Relaxed structures: P-3m1 PtSe2(0001) on C2/m TaTe2(20-1)

3 cells of PtSe2(0001) on 1 of TaTe2(20-1), with [11-20] along [010]; the film is strained by −0.2% and −1.6% in the plane and +1.4% along its normal. The learned potential PET-MAD placed the film on the substrate, for up to three pairs of terminations. DFT then relaxed up to 6 Å on each side of the interface, with the rest of the substrate held and the rest of the film rigid, and the same atoms of each slab alone.

The interface (9 Pt, 18 Se, 6 Ta and 12 Te atoms), relaxed in r2SCAN+rVV10:
45
Lattice="3.6709 0 0 1.8355 9.6761 0 0 0 40.32" pbc="T T F"
Te 3.664 8.559 6.733
Te 1.827 5.479 6.774
Te 3.661 2.148 7.233
Ta 1.831 9.24 8.646
Ta 3.662 6.461 8.7
Ta 1.827 3.697 8.762
Te 1.825 1.117 10.141
Te 1.83 7.434 10.617
Te 3.664 4.381 10.674
Te 3.672 2.047 13.498
Te 3.668 8.682 13.549
Te 1.825 5.354 13.999
Ta 1.836 2.804 15.396
Ta 3.667 6.885 15.517
Ta 1.835 9.655 15.468
Te 3.671 4.334 16.909
Te 1.833 1.02 17.363
Te 1.831 7.598 17.421
Se 3.669 2.182 20.24
Se 1.834 5.374 20.212
Se 3.669 8.628 20.25
Pt 3.669 6.473 21.534
Pt 3.668 0.035 21.557
Pt 1.833 3.256 21.559
Se 1.833 1.117 22.878
Se 3.669 4.345 22.867
Se 1.833 7.558 22.852
Se 3.67 2.225 25.617
Se 1.834 5.45 25.617
Se 3.67 8.675 25.617
Pt 3.669 0.082 26.938
Pt 1.833 3.308 26.938
Pt 3.669 6.533 26.938
Se 1.835 1.167 28.259
Se 3.67 4.392 28.259
Se 1.835 7.617 28.259
Se 3.671 2.28 30.985
Se 1.835 5.506 30.985
Se 3.671 8.731 30.985
Pt 3.671 0.14 32.29
Pt 1.835 3.365 32.29
Pt 3.671 6.59 32.29
Se 1.836 1.225 33.617
Se 3.671 4.45 33.617
Se 1.836 7.675 33.617

The strained slab of P-3m1 PtSe2(0001) alone (9 Pt and 18 Se atoms), relaxed in r2SCAN+rVV10:
27
Lattice="3.6709 0 0 1.8355 9.6761 0 0 0 26.88" pbc="T T F"
Se 3.67 2.186 6.762
Se 1.835 5.412 6.762
Se 3.669 8.637 6.761
Pt 3.67 0.046 8.088
Pt 1.834 3.272 8.088
Pt 3.67 6.497 8.088
Se 1.834 1.131 9.394
Se 3.669 4.357 9.395
Se 1.835 7.582 9.394
Se 3.669 2.243 12.118
Se 1.833 5.469 12.118
Se 3.669 8.694 12.118
Pt 3.668 0.101 13.439
Pt 1.832 3.326 13.439
Pt 3.668 6.552 13.439
Se 1.833 1.185 14.76
Se 3.669 4.411 14.76
Se 1.833 7.636 14.76
Se 3.669 2.299 17.486
Se 1.834 5.524 17.486
Se 3.669 8.749 17.486
Pt 3.67 0.158 18.791
Pt 1.834 3.384 18.791
Pt 3.67 6.609 18.791
Se 1.834 1.243 20.119
Se 3.67 4.469 20.119
Se 1.834 7.694 20.119
